Relaxed structures: P6/mmm AlB2(10-12) on Pm-3m ZrIr3(100)

4 cells of AlB2(10-12) on 5 of ZrIr3(100), with [14-5-3] along [012]; the film is strained by +4.3% and +1.9% in the plane and −1.1% along its normal. The learned potential PET-MAD placed the film on the substrate, for up to three pairs of terminations. DFT then relaxed up to 6 Å on each side of the interface, with the rest of the substrate held and the rest of the film rigid, and the same atoms of each slab alone.

The interface (32 Al, 64 B, 45 Ir and 15 Zr atoms), relaxed in r2SCAN+rVV10:
156
Lattice="3.9427 7.8855 0 -7.8855 3.9427 0 0 0 34.56" pbc="T T F"
Ir -1.968 1.968 6.644
Zr -7.881 3.942 6.593
Zr -3.939 3.942 6.593
Zr 0.004 3.942 6.593
Ir -5.911 5.911 6.644
Ir -1.968 5.911 6.644
Ir 1.975 5.911 6.644
Zr -3.939 7.885 6.593
Zr 0.004 7.885 6.593
Ir -1.968 9.854 6.644
Ir -3.939 1.969 8.535
Ir 0.003 1.969 8.535
Ir -5.912 3.942 8.536
Ir -1.969 3.942 8.536
Ir -3.939 5.912 8.535
Ir 0.003 5.912 8.535
Ir -5.912 7.885 8.536
Ir -1.969 7.885 8.536
Ir 1.973 7.885 8.536
Ir -3.939 9.854 8.535
Ir -1.972 1.971 10.51
Ir -5.915 5.913 10.51
Ir -1.972 5.913 10.51
Ir 1.971 5.913 10.51
Ir -1.972 9.856 10.51
Zr -0.002 0.001 10.552
Zr -3.945 3.943 10.552
Zr -0.002 3.943 10.552
Zr -3.945 7.886 10.552
Zr -0.002 7.886 10.552
Ir -3.947 1.973 12.495
Ir -0.001 1.973 12.5
Ir -5.916 3.939 12.499
Ir 1.964 3.935 12.489
Ir -1.977 3.952 12.491
Ir -3.943 5.91 12.498
Ir 0.004 5.919 12.494
Ir -1.973 7.886 12.496
Ir 1.973 7.886 12.494
Ir -3.949 9.863 12.481
Zr -3.937 3.939 14.445
Zr -0.018 3.947 14.44
Zr -3.964 7.901 14.396
Ir -1.974 1.984 14.457
Zr -7.862 3.94 14.461
Ir -5.92 5.908 14.498
Ir -1.957 5.919 14.51
Ir 1.978 5.898 14.488
Zr -0.008 7.873 14.451
Ir -1.989 9.852 14.498
Ir -3.94 5.928 16.342
Ir 1.917 7.892 16.313
Ir -3.973 1.986 16.426
Ir -0.048 1.987 16.396
Ir 1.955 3.944 16.405
Ir -2.033 7.905 16.387
Ir -1.923 3.942 16.555
Ir -3.89 9.886 16.571
Ir -5.918 3.913 16.702
Ir 0.007 5.871 16.669
Al -4.2 7.703 18.026
Al -0.138 7.851 18.006
Al -2.21 1.755 18.051
Al -3.779 4.25 18.058
Al -6.032 5.875 18.076
Al 2.131 6.253 18.084
B -1.429 5.317 18.183
B -3.369 11.216 18.236
Al 0.584 4.223 18.473
B -0.225 2.262 18.599
B -2.205 8.19 18.596
Al -1.363 10.151 18.574
B -1.436 3.585 18.889
B -2.464 6.503 18.936
B -3.403 9.5 18.905
B -0.466 0.583 18.975
B -3.877 5.985 19.826
B 2.047 7.961 19.837
B -2.826 3.074 19.878
B -4.798 8.992 19.888
B -5.049 7.243 20.232
B 0.87 9.213 20.236
B -4.076 4.271 20.252
B 1.839 6.248 20.261
Al -1.704 5.096 20.567
Al -3.689 11.004 20.604
Al -0.696 2.067 20.722
Al -2.676 7.969 20.713
B -5.487 3.799 21.144
B 0.428 5.77 21.153
B -6.443 6.787 21.175
B -0.531 8.758 21.171
B 0.254 4.075 21.631
B -6.64 5.068 21.622
B -0.728 7.036 21.615
B -1.715 9.99 21.631
Al -3.47 2.842 21.999
Al -4.462 5.796 21.982
Al 1.444 7.771 21.987
Al -5.447 8.749 22.001
B -0.168 0.654 22.525
B -1.165 3.609 22.505
B -2.143 6.565 22.517
B -3.135 9.523 22.504
B -1.355 1.9 22.952
B -2.34 4.857 22.952
B -3.326 7.814 22.952
B -4.312 10.771 22.952
Al 0.895 2.655 23.41
Al -6.005 3.64 23.41
Al -0.091 5.612 23.41
Al -1.077 8.569 23.41
B -2.744 1.435 23.856
B -3.729 4.392 23.856
B 2.185 6.364 23.856
B -4.715 7.349 23.856
B -3.928 2.683 24.322
B 1.986 4.655 24.322
B -4.914 5.64 24.322
B 1 7.612 24.322
Al -0.67 0.49 24.782
Al -1.655 3.447 24.782
Al -2.641 6.404 24.782
Al -3.627 9.361 24.782
B 0.554 4.177 25.158
B -6.346 5.162 25.158
B -0.432 7.134 25.158
B -1.417 10.091 25.158
B 0.361 2.47 25.607
B -6.539 3.456 25.607
B -0.625 5.427 25.607
B -1.611 8.384 25.607
Al -4.104 4.27 26.112
Al 1.81 6.242 26.112
Al -5.09 7.227 26.112
Al 0.824 9.199 26.112
B -0.977 2.023 26.612
B -1.962 4.98 26.612
B -2.948 7.937 26.612
B -3.934 10.895 26.612
B -2.118 3.288 27.084
B -3.104 6.245 27.084
B 2.81 8.217 27.084
B -4.089 9.202 27.084
Al 0.156 4.05 27.445
Al -6.744 5.035 27.445
Al -0.829 7.007 27.445
Al -1.815 9.964 27.445
B -3.637 2.784 27.912
B 2.277 4.755 27.912
B -4.623 5.741 27.912
B 1.291 7.712 27.912
B -4.838 4.026 28.134
B 1.076 5.997 28.134
B -5.824 6.983 28.134
B 0.09 8.954 28.134

The strained slab of P6/mmm AlB2(10-12) alone (32 Al and 64 B atoms), relaxed in r2SCAN+rVV10:
96
Lattice="3.9427 7.8855 0 -7.8855 3.9427 0 0 0 24" pbc="T T F"
Al 0.524 4.144 6.777
Al -6.371 5.129 6.784
Al -0.457 7.101 6.785
Al -1.447 10.058 6.777
Al -2.588 1.478 7.067
Al -3.565 4.407 7.066
Al 2.349 6.378 7.066
Al -4.559 7.392 7.067
B -0.395 2.195 7.196
B -1.381 5.15 7.196
B -2.366 8.109 7.196
B -3.352 11.064 7.196
B -0.447 0.533 7.75
B -2.419 6.448 7.75
B -1.429 3.492 7.758
B -3.4 9.406 7.758
B -2.726 3.059 8.822
B -3.715 6.015 8.814
B 2.199 7.987 8.814
B -4.698 8.973 8.822
B -3.94 4.298 9.228
B 1.974 6.27 9.228
B -4.925 7.254 9.228
B 0.989 9.225 9.228
Al -0.595 2.128 9.522
Al -1.58 5.082 9.522
Al -2.566 8.042 9.522
Al -3.551 10.997 9.522
B -5.368 3.822 10.099
B 0.546 5.793 10.099
B -6.354 6.778 10.099
B -0.44 8.749 10.099
B 0.352 4.085 10.546
B -6.548 5.071 10.547
B -0.633 7.043 10.547
B -1.62 10 10.546
Al -3.375 2.843 10.92
Al -4.361 5.8 10.919
Al 1.553 7.771 10.919
Al -5.347 8.757 10.92
B -0.068 0.659 11.447
B -1.053 3.616 11.448
B -2.039 6.573 11.447
B -3.024 9.53 11.448
B -1.252 1.907 11.878
B -2.238 4.864 11.878
B -3.224 7.821 11.878
B -4.209 10.778 11.878
Al 0.997 2.661 12.337
Al -5.903 3.647 12.337
Al 0.011 5.618 12.337
Al -0.974 8.575 12.337
B -2.641 1.442 12.783
B -3.627 4.399 12.783
B 2.287 6.37 12.783
B -4.613 7.356 12.783
B -3.826 2.69 13.248
B 2.088 4.661 13.248
B -4.812 5.647 13.248
B 1.102 7.618 13.248
Al -0.567 0.497 13.709
Al -1.553 3.454 13.709
Al -2.539 6.411 13.709
Al -3.525 9.368 13.709
B 0.656 4.183 14.085
B -6.244 5.169 14.085
B -0.329 7.14 14.085
B -1.315 10.097 14.085
B 0.463 2.476 14.534
B -6.437 3.462 14.534
B -0.523 5.434 14.534
B -1.509 8.39 14.534
Al -4.002 4.277 15.038
Al 1.912 6.248 15.038
Al -4.987 7.234 15.038
Al 0.927 9.205 15.038
B -0.874 2.03 15.539
B -1.86 4.987 15.539
B -2.846 7.944 15.539
B -3.831 10.901 15.539
B -2.016 3.295 16.011
B -3.002 6.252 16.011
B 2.913 8.223 16.011
B -3.987 9.209 16.011
Al 0.259 4.056 16.372
Al -6.641 5.042 16.372
Al -0.727 7.013 16.372
Al -1.713 9.97 16.372
B -3.535 2.79 16.839
B 2.379 4.761 16.839
B -4.521 5.747 16.839
B 1.393 7.718 16.839
B -4.736 4.032 17.061
B 1.178 6.003 17.061
B -5.722 6.989 17.061
B 0.192 8.96 17.061

The interface (32 Al, 64 B, 45 Ir and 15 Zr atoms), relaxed in r2SCAN+rVV10:
156
Lattice="3.9427 7.8855 0 -7.8855 3.9427 0 0 0 35.84" pbc="T T F"
Ir -1.968 1.968 7.115
Zr -7.881 3.942 7.064
Zr -3.939 3.942 7.064
Zr 0.004 3.942 7.064
Ir -5.911 5.911 7.115
Ir -1.968 5.911 7.115
Ir 1.975 5.911 7.115
Zr -3.939 7.885 7.064
Zr 0.004 7.885 7.064
Ir -1.968 9.854 7.115
Ir -3.939 1.969 9.007
Ir 0.003 1.969 9.007
Ir -5.912 3.942 9.007
Ir -1.969 3.942 9.007
Ir -3.939 5.912 9.007
Ir 0.003 5.912 9.007
Ir -5.912 7.885 9.007
Ir -1.969 7.885 9.007
Ir 1.973 7.885 9.007
Ir -3.939 9.854 9.007
Zr -0.002 0.001 11.024
Ir -1.972 1.971 10.981
Zr -3.945 3.943 11.024
Zr -0.002 3.943 11.024
Ir -5.915 5.913 10.981
Ir -1.972 5.913 10.981
Ir 1.971 5.913 10.981
Zr -3.945 7.886 11.024
Zr -0.002 7.886 11.024
Ir -1.972 9.856 10.981
Ir -3.945 1.976 12.961
Ir 0.001 1.966 12.969
Ir -5.917 3.946 12.978
Ir -1.977 3.935 12.969
Ir 1.972 3.951 12.969
Ir -3.943 5.907 12.97
Ir -0.011 5.918 12.969
Ir -1.967 7.883 12.969
Ir 1.965 7.879 12.966
Ir -3.933 9.859 12.965
Zr 0.011 3.929 14.887
Zr -3.917 3.962 14.913
Ir -5.921 5.914 14.946
Ir 1.99 5.9 14.945
Zr -3.969 7.865 14.885
Zr 0.014 7.889 14.907
Zr 3.91 7.894 14.914
Ir -1.967 9.856 14.934
Ir -2.001 1.97 14.959
Ir -1.977 5.923 14.974
Ir -0.048 1.963 16.863
Ir -5.832 3.925 16.889
Ir -1.947 3.95 16.921
Ir 0.082 5.893 16.895
Ir -2.027 7.913 16.857
Ir -3.928 9.854 16.891
Ir 1.949 3.929 17.056
Ir -0.024 9.84 17.065
Ir -3.949 5.994 17.323
Ir 1.942 7.961 17.326
B -3.8 3.975 17.846
B -6.144 5.831 17.802
B -0.246 7.788 17.8
B 2.126 5.963 17.913
Al -7.675 3.854 18.473
Al -1.759 5.869 18.495
B -4.857 3.092 18.742
B 1.059 5.068 18.747
Al -3.651 8.261 18.748
Al -1.678 2.322 18.761
B -5.394 6.748 18.962
B 0.514 8.713 18.97
B -6.804 5.808 19.737
B -0.863 7.781 19.746
Al -4.283 4.977 19.846
B -0.049 4.725 19.89
Al 1.615 6.944 19.89
B -2.004 10.654 19.904
B -0.167 3.038 20.326
B -2.129 8.965 20.329
B -6.953 4.122 20.409
B -1.023 6.094 20.424
Al -3.807 1.913 20.756
Al -5.758 7.809 20.759
B -1.59 2.563 21.203
B -2.575 5.587 21.178
B 3.344 7.553 21.188
B -3.555 8.481 21.2
B -2.781 3.85 21.622
B -4.753 9.761 21.622
B -3.772 6.783 21.692
B 2.143 8.752 21.694
Al 0.439 1.629 21.998
Al -0.559 4.579 22.017
Al -1.536 7.551 22.002
Al -2.527 10.511 22.018
B -4.194 3.387 22.548
B 1.715 5.358 22.541
B -5.185 6.323 22.558
B 0.733 8.295 22.566
B 1.507 3.635 23.006
B -5.398 4.611 22.998
B 0.512 6.585 22.993
B -0.462 9.547 23.01
Al -2.157 2.41 23.429
Al -3.142 5.367 23.429
Al 2.772 7.338 23.429
Al -4.128 8.324 23.429
B 0.097 3.155 23.884
B -6.803 4.14 23.884
B -0.889 6.112 23.884
B -1.875 9.069 23.884
B -0.087 1.451 24.346
B -1.073 4.408 24.346
B -2.059 7.365 24.346
B -3.045 10.322 24.346
Al -4.721 3.199 24.792
Al 1.193 5.171 24.792
Al -5.707 6.156 24.792
Al 0.207 8.128 24.792
B -1.506 0.976 25.222
B -2.492 3.933 25.222
B -3.478 6.891 25.222
B -4.464 9.848 25.222
B -2.69 2.225 25.65
B -3.676 5.182 25.65
B 2.238 7.154 25.65
B -4.662 8.139 25.65
Al -0.379 3 26.105
Al -7.279 3.985 26.105
Al -1.364 5.957 26.105
Al -2.35 8.914 26.105
B 1.862 3.742 26.6
B -5.038 4.728 26.6
B 0.876 6.699 26.6
B -0.11 9.656 26.6
B -5.192 3.036 27.088
B 0.722 5.007 27.088
B -6.178 5.993 27.088
B -0.264 7.964 27.088
Al -2.888 3.801 27.589
Al -3.873 6.758 27.589
Al 2.041 8.729 27.589
Al -4.859 9.715 27.589
B 0.237 1.557 27.964
B -0.749 4.514 27.964
B -1.734 7.471 27.964
B -2.72 10.429 27.964
B -0.97 2.798 28.206
B -1.956 5.755 28.206
B -2.942 8.712 28.206
B -3.928 11.669 28.206
Al 1.155 3.514 28.846
Al -5.745 4.5 28.846
Al 0.169 6.471 28.846
Al -0.816 9.428 28.846

The strained slab of P6/mmm AlB2(10-12) alone (32 Al and 64 B atoms), relaxed in r2SCAN+rVV10:
96
Lattice="3.9427 7.8855 0 -7.8855 3.9427 0 0 0 24" pbc="T T F"
B -3.037 2.068 6.931
B -4.022 5.025 6.931
B 1.892 6.997 6.931
B -5.008 7.983 6.931
B -4.28 3.297 7.204
B 1.634 5.268 7.204
B -5.265 6.254 7.204
B 0.649 8.225 7.204
Al -1.123 1.064 7.39
Al -2.108 4.021 7.39
Al -3.094 6.978 7.389
Al -4.08 9.935 7.39
B 0.11 4.759 8.004
B -6.79 5.746 8.004
B -0.876 7.717 8.004
B -1.862 10.674 8.004
B -0.07 3.056 8.505
B -6.97 4.043 8.505
B -1.055 6.014 8.505
B -2.042 8.971 8.505
Al -4.85 4.75 8.894
Al 1.065 6.721 8.894
Al -5.835 7.706 8.894
Al 0.079 9.678 8.894
B -1.448 2.598 9.453
B -2.433 5.555 9.453
B 3.481 7.526 9.453
B -3.419 8.512 9.453
B -1.645 0.889 9.891
B -2.631 3.846 9.891
B -3.616 6.803 9.891
B -4.602 9.76 9.891
Al 0.553 1.622 10.242
Al -0.432 4.579 10.242
Al -1.418 7.536 10.242
Al -2.404 10.493 10.242
B -4.038 3.376 10.757
B 1.876 5.348 10.757
B -5.024 6.333 10.757
B 0.89 8.305 10.757
B 1.65 3.629 11.198
B -5.25 4.615 11.198
B 0.664 6.586 11.198
B -0.321 9.543 11.198
Al -1.99 2.419 11.654
Al -2.976 5.376 11.654
Al 2.938 7.348 11.654
Al -3.961 8.333 11.654
B 0.264 3.164 12.109
B -6.636 4.149 12.109
B -0.722 6.121 12.109
B -1.708 9.078 12.109
B 0.079 1.46 12.571
B -0.907 4.417 12.571
B -1.892 7.374 12.571
B -2.878 10.331 12.571
Al -4.555 3.208 13.017
Al 1.359 5.18 13.017
Al -5.54 6.165 13.017
Al 0.374 8.137 13.017
B -1.34 0.985 13.447
B -2.326 3.942 13.447
B -3.311 6.9 13.447
B -4.297 9.857 13.447
B -2.524 2.234 13.874
B -3.509 5.191 13.874
B 2.405 7.163 13.874
B -4.495 8.148 13.874
Al -0.212 3.009 14.329
Al -7.112 3.994 14.329
Al -1.198 5.966 14.329
Al -2.183 8.923 14.329
B -4.872 4.737 14.825
B 1.043 6.708 14.825
B -5.857 7.694 14.825
B 0.057 9.665 14.825
B -5.026 3.045 15.313
B 0.888 5.016 15.313
B -6.011 6.002 15.313
B -0.097 7.973 15.313
Al -2.721 3.81 15.813
Al -3.707 6.767 15.813
Al 2.208 8.739 15.813
Al -4.692 9.724 15.813
B 0.404 1.566 16.189
B -0.582 4.524 16.189
B -1.568 7.481 16.189
B -2.553 10.438 16.189
B -0.804 2.807 16.431
B -1.79 5.764 16.431
B -2.775 8.722 16.431
B -3.761 11.678 16.431
Al 1.322 3.523 17.07
Al -5.578 4.509 17.07
Al 0.336 6.48 17.07
Al -0.65 9.437 17.07

The interface (32 Al, 64 B, 45 Ir and 15 Zr atoms), relaxed in r2SCAN+rVV10:
156
Lattice="3.9427 7.8855 0 -7.8855 3.9427 0 0 0 34.56" pbc="T T F"
Ir -3.94 1.973 6.505
Ir 0.003 1.973 6.505
Ir -5.91 3.937 6.505
Ir -1.967 3.937 6.505
Ir -3.939 5.916 6.505
Ir 0.003 5.916 6.505
Ir -5.91 7.88 6.505
Ir -1.967 7.88 6.505
Ir 1.976 7.88 6.505
Ir -3.94 9.859 6.505
Ir -1.97 1.97 8.347
Ir -5.913 5.913 8.347
Ir -1.97 5.913 8.347
Ir 1.973 5.913 8.347
Ir -1.97 9.856 8.347
Zr -7.883 3.945 8.387
Zr -3.94 3.945 8.387
Zr 0.003 3.945 8.387
Zr -3.94 7.887 8.387
Zr 0.003 7.887 8.387
Ir -3.941 1.971 10.347
Ir 0.002 1.971 10.347
Ir -5.913 3.941 10.348
Ir -1.97 3.941 10.348
Ir -3.941 5.914 10.347
Ir 0.002 5.914 10.347
Ir -5.913 7.884 10.348
Ir -1.97 7.884 10.348
Ir 1.973 7.884 10.348
Ir -3.941 9.856 10.347
Ir -1.969 1.968 12.318
Zr -3.956 3.933 12.295
Zr 0.031 3.918 12.273
Ir -5.91 5.906 12.309
Ir -1.962 5.913 12.297
Ir 1.968 5.922 12.32
Zr -3.977 7.92 12.282
Zr 0.027 7.892 12.292
Zr 3.926 7.891 12.326
Ir -1.979 9.874 12.294
Ir -1.913 3.945 14.221
Ir -3.906 5.966 14.232
Ir -1.994 7.904 14.186
Ir -5.976 3.963 14.319
Ir 1.955 3.959 14.327
Ir -0.035 5.854 14.256
Ir -0.026 9.813 14.268
Ir -0.016 1.986 14.389
Ir 1.984 7.869 14.399
Ir -3.939 9.896 14.378
Zr -3.887 3.977 15.968
Zr -0.17 7.751 16.115
Zr -3.787 7.873 16.13
Ir -5.856 5.997 16.203
Ir -2.061 1.965 16.289
Zr -0.125 3.938 16.324
Ir 1.973 5.866 16.262
Zr 0.026 0.068 16.382
Ir -1.886 9.963 16.375
Ir -2.271 5.841 17.499
B 0.078 9.746 17.627
B -5.67 7.893 17.818
B -4.672 5.056 17.876
B 1.273 6.939 17.957
B -4.952 3.22 18.09
B 1.017 5.203 18.254
B -5.976 6.162 18.29
Al -2.448 3.545 18.356
B 0.087 8.127 18.405
Al -4.625 9.774 18.529
Al -1.666 0.989 18.606
Al -3.874 7 18.833
B -2.499 10.558 18.851
B -0.505 4.696 18.967
B -1.458 7.589 19.026
B 0.502 1.707 19.123
B -7.593 3.937 19.46
B -2.616 8.888 19.54
B -0.632 2.979 19.57
B -1.659 5.925 19.588
Al 1.49 3.733 19.937
Al -5.407 4.652 19.915
Al -0.446 9.658 19.862
Al 0.569 6.651 19.984
B -2.081 2.525 20.432
B 2.875 7.432 20.482
B -3.996 8.469 20.525
B -3.045 5.481 20.573
B -3.299 3.764 20.862
B 2.655 5.734 20.915
B 1.688 8.69 20.918
B -4.234 6.737 20.974
Al -0.028 1.539 21.333
Al -1.037 4.481 21.272
Al -1.982 7.469 21.32
Al -2.991 10.418 21.296
B -4.699 3.267 21.743
B 1.243 5.249 21.781
B -5.673 6.246 21.788
B 0.274 8.222 21.797
B 1.034 3.546 22.246
B -5.862 4.533 22.24
B 0.057 6.503 22.238
B -0.939 9.452 22.221
Al -2.603 2.34 22.695
Al -3.589 5.297 22.695
Al 2.325 7.268 22.695
Al -4.575 8.254 22.695
B -0.35 3.084 23.15
B -7.25 4.07 23.15
B -1.336 6.041 23.15
B -2.321 8.998 23.15
B -0.534 1.38 23.612
B -1.52 4.337 23.612
B -2.506 7.295 23.612
B -3.491 10.252 23.612
Al -5.168 3.129 24.058
Al 0.746 5.1 24.058
Al -6.154 6.086 24.058
Al -0.24 8.057 24.058
B -2.939 3.863 24.487
B -3.925 6.82 24.487
B 1.989 8.791 24.487
B -4.91 9.777 24.487
B -3.137 2.155 24.915
B -4.123 5.112 24.915
B 1.791 7.083 24.915
B -5.108 8.069 24.915
Al -0.826 2.929 25.37
Al -7.725 3.915 25.37
Al -1.811 5.886 25.37
Al -2.797 8.843 25.37
B 1.415 3.672 25.866
B -5.485 4.657 25.866
B 0.429 6.629 25.866
B -0.557 9.586 25.866
B -5.639 2.965 26.354
B 0.275 4.937 26.354
B -6.625 5.923 26.354
B -0.711 7.894 26.354
Al -3.334 3.731 26.854
Al 2.58 5.702 26.854
Al -4.32 6.688 26.854
Al 1.594 8.659 26.854
B -0.21 1.487 27.229
B -1.195 4.444 27.229
B -2.181 7.401 27.229
B -3.167 10.358 27.229
B -1.417 2.728 27.471
B -2.403 5.685 27.471
B 3.511 7.656 27.471
B -3.389 8.642 27.471
Al 0.708 3.444 28.111
Al -6.192 4.43 28.111
Al -0.277 6.401 28.111
Al -1.263 9.358 28.111
